Relaxed structures: I4/mmm Mn2Au(110) on Ibam SiS2(010)

5 cells of Mn2Au(110) on 3 of SiS2(010), with [3-31] along [101]; the film is strained by −1.7% and −4.8% in the plane and +3.6% along its normal. The learned potential PET-MAD placed the film on the substrate, for up to three pairs of terminations. DFT then relaxed up to 6 Å on each side of the interface, with the rest of the substrate held and the rest of the film rigid, and the same atoms of each slab alone.

The interface (25 Au, 50 Mn, 48 S and 24 Si atoms), relaxed in r2SCAN+rVV10:
147
Lattice="5.5245 5.5796 0 -11.0491 5.5796 0 0 0 43.2" pbc="T T F"
S -2.764 1.646 7.325
S -5.527 3.941 7.329
S -0.003 3.941 7.329
S -8.289 7.226 7.325
S -2.764 7.226 7.325
S -5.527 9.521 7.329
Si -4.146 2.792 8.479
Si -1.384 2.793 8.479
Si 1.379 2.792 8.479
Si -6.908 8.373 8.479
Si -4.146 8.371 8.479
Si -1.384 8.373 8.479
S -0.002 1.631 9.615
S -2.765 3.947 9.621
S 2.759 3.947 9.621
S -5.527 7.211 9.615
S -0.002 7.211 9.615
S -2.765 9.527 9.621
S -5.524 4.412 12.189
S 0 4.412 12.189
S -8.287 6.747 12.189
S -2.762 6.747 12.189
S 2.762 6.747 12.189
S -5.525 9.992 12.189
Si -9.668 5.58 13.318
Si -6.906 5.58 13.318
Si -4.143 5.58 13.318
Si -1.381 5.58 13.318
Si 1.381 5.58 13.318
Si 4.143 5.58 13.318
S 0 1.167 14.446
S -8.287 4.412 14.446
S -2.762 4.412 14.446
S 2.762 4.412 14.446
S -5.525 6.747 14.446
S 0 6.747 14.446
S -2.762 1.622 16.936
S -5.524 3.957 16.936
S 0 3.957 16.936
S -8.287 7.202 16.936
S -2.762 7.202 16.936
S -5.525 9.537 16.936
Si -4.143 2.79 18.064
Si -1.381 2.79 18.064
Si 1.381 2.79 18.064
Si -6.906 8.369 18.064
Si -4.143 8.369 18.064
Si -1.381 8.369 18.064
S 0 1.623 19.193
S -2.762 3.957 19.193
S 2.762 3.957 19.193
S -5.524 7.202 19.193
S 0 7.202 19.193
S -2.762 9.537 19.193
S -5.425 4.535 21.338
S -8.359 6.7 21.481
S -5.564 10.001 21.518
S -2.533 6.642 22.082
S 2.675 6.485 22.31
Si -6.879 5.556 22.488
Si -9.619 5.441 22.636
Si -4.129 5.491 22.742
Si 4.136 5.162 23.022
S -0.05 4.528 23.177
S -8.137 4.212 23.597
S -5.611 6.745 23.725
Si -1.577 5.876 23.973
Si 1.374 5.932 23.98
S 0.142 0.762 24.121
S 3.274 3.572 24.087
S -3.121 4.156 24.057
S 0.039 7.742 24.065
Mn -1.515 7.421 25.984
Mn 1.853 4.174 26.136
Mn -7.813 4.536 26.146
Mn -3.351 5.62 26.194
Mn -5.934 6.368 26.196
Mn 1.087 6.799 26.231
Mn -6.67 9.009 26.237
Mn -0.007 2.309 26.263
Mn -2.631 3.03 26.3
Mn -10.375 5.239 26.279
Au -4.071 8.22 26.278
Au -5.265 3.803 26.431
Au -0.727 4.867 26.38
Au 3.628 6.068 26.428
Au -8.5 7.104 26.365
Au -1.85 8.781 28.537
Au 0.372 0.991 28.634
Mn 2.207 2.889 28.613
Mn -0.367 3.568 28.649
Au -2.95 4.361 28.609
Mn 4.055 4.681 28.64
Au 1.474 5.457 28.577
Mn -8.107 5.789 28.623
Mn -1.1 6.232 28.628
Mn -3.692 6.921 28.603
Au -6.268 7.683 28.584
Mn -4.424 9.562 28.599
Mn -2.211 1.777 28.682
Mn -4.778 2.454 28.661
Mn -5.534 5.112 28.656
Mn -0.008 2.305 30.98
Mn -2.577 3.018 30.98
Au -5.159 3.777 30.98
Mn 1.843 4.133 30.98
Mn -7.742 4.537 30.98
Au -0.74 4.893 30.98
Mn -10.311 5.249 30.98
Mn -3.322 5.653 30.98
Au 3.68 6.009 30.98
Mn -5.892 6.365 30.98
Mn 1.097 6.769 30.98
Au -8.474 7.125 30.98
Mn -1.472 7.481 30.98
Au -4.054 8.241 30.98
Mn -6.637 9.001 30.98
Au 0.365 0.988 33.402
Mn -2.217 1.748 33.402
Mn -4.787 2.46 33.402
Mn 2.202 2.863 33.402
Mn -0.367 3.576 33.402
Au -2.95 4.335 33.402
Mn 4.053 4.691 33.402
Mn -5.532 5.095 33.402
Au 1.47 5.451 33.402
Mn -8.101 5.807 33.402
Mn -1.113 6.211 33.402
Mn -3.682 6.923 33.402
Au -6.264 7.683 33.402
Au -1.845 8.799 33.402
Mn -4.427 9.559 33.402
Mn -0.008 2.305 35.823
Mn -2.577 3.018 35.823
Au -5.159 3.777 35.823
Mn 1.843 4.133 35.823
Mn -7.742 4.537 35.823
Au -0.74 4.893 35.823
Mn -10.311 5.249 35.823
Mn -3.322 5.653 35.823
Au 3.68 6.009 35.823
Mn -5.892 6.365 35.823
Mn 1.097 6.769 35.823
Au -8.474 7.125 35.823
Mn -1.472 7.481 35.823
Au -4.054 8.241 35.823
Mn -6.637 9.001 35.823

The strained slab of I4/mmm Mn2Au(110) alone (25 Au and 50 Mn atoms), relaxed in r2SCAN+rVV10:
75
Lattice="5.5245 5.5796 0 -11.0491 5.5796 0 0 0 23.04" pbc="T T F"
Mn 0.01 2.305 6.755
Mn -2.569 3.021 6.755
Au -5.146 3.779 6.771
Mn 1.851 4.136 6.755
Mn -7.724 4.537 6.755
Au -0.727 4.895 6.771
Mn -10.303 5.252 6.755
Mn -3.304 5.653 6.755
Au 3.693 6.011 6.771
Mn -5.883 6.368 6.755
Mn 1.115 6.769 6.755
Au -8.461 7.127 6.771
Mn -1.464 7.484 6.755
Au -4.041 8.242 6.771
Mn -6.619 9.001 6.755
Au 0.377 0.989 9.149
Mn -2.199 1.752 9.132
Mn -4.781 2.457 9.132
Mn 2.22 2.868 9.132
Mn -0.361 3.573 9.132
Au -2.937 4.337 9.149
Mn 4.059 4.689 9.132
Mn -5.514 5.1 9.132
Au 1.482 5.452 9.149
Mn -8.095 5.805 9.132
Mn -1.094 6.216 9.132
Mn -3.676 6.921 9.132
Au -6.252 7.684 9.149
Au -1.832 8.8 9.149
Mn -4.409 9.564 9.132
Mn 0.003 2.306 11.52
Mn -2.566 3.018 11.52
Au -5.149 3.778 11.52
Mn 1.853 4.134 11.52
Mn -7.731 4.538 11.52
Au -0.729 4.894 11.52
Mn -10.301 5.25 11.52
Mn -3.312 5.654 11.52
Au 3.69 6.01 11.52
Mn -5.881 6.366 11.52
Mn 1.108 6.77 11.52
Au -8.463 7.126 11.52
Mn -1.461 7.482 11.52
Au -4.044 8.242 11.52
Mn -6.627 9.002 11.52
Au 0.376 0.988 13.941
Mn -2.207 1.748 13.941
Mn -4.776 2.46 13.941
Mn 2.213 2.864 13.941
Mn -0.356 3.576 13.941
Au -2.939 4.336 13.941
Mn 4.063 4.692 13.941
Mn -5.522 5.096 13.941
Au 1.481 5.452 13.941
Mn -8.091 5.808 13.941
Mn -1.102 6.212 13.941
Mn -3.671 6.924 13.941
Au -6.254 7.684 13.941
Au -1.834 8.8 13.941
Mn -4.417 9.559 13.941
Mn 0.003 2.306 16.363
Mn -2.566 3.018 16.363
Au -5.149 3.778 16.363
Mn 1.853 4.134 16.363
Mn -7.731 4.538 16.363
Au -0.729 4.894 16.363
Mn -10.301 5.25 16.363
Mn -3.312 5.654 16.363
Au 3.69 6.01 16.363
Mn -5.881 6.366 16.363
Mn 1.108 6.77 16.363
Au -8.463 7.126 16.363
Mn -1.461 7.482 16.363
Au -4.044 8.242 16.363
Mn -6.627 9.002 16.363
